Relaxed crystal structures

FeIrO4 (Cmmm), relaxed in r2SCANh:
{"group": "Cmmm", "cell": {"a": 6.493, "b": 6.301, "c": 3.077}, "sites": [["Fe", "2a", 0, 0, 0], ["Ir", "2c", 0.5, 0, 0.5], ["O", "4g", 0.3089, 0, 0], ["O", "4j", 0, 0.2007, 0.5]]}
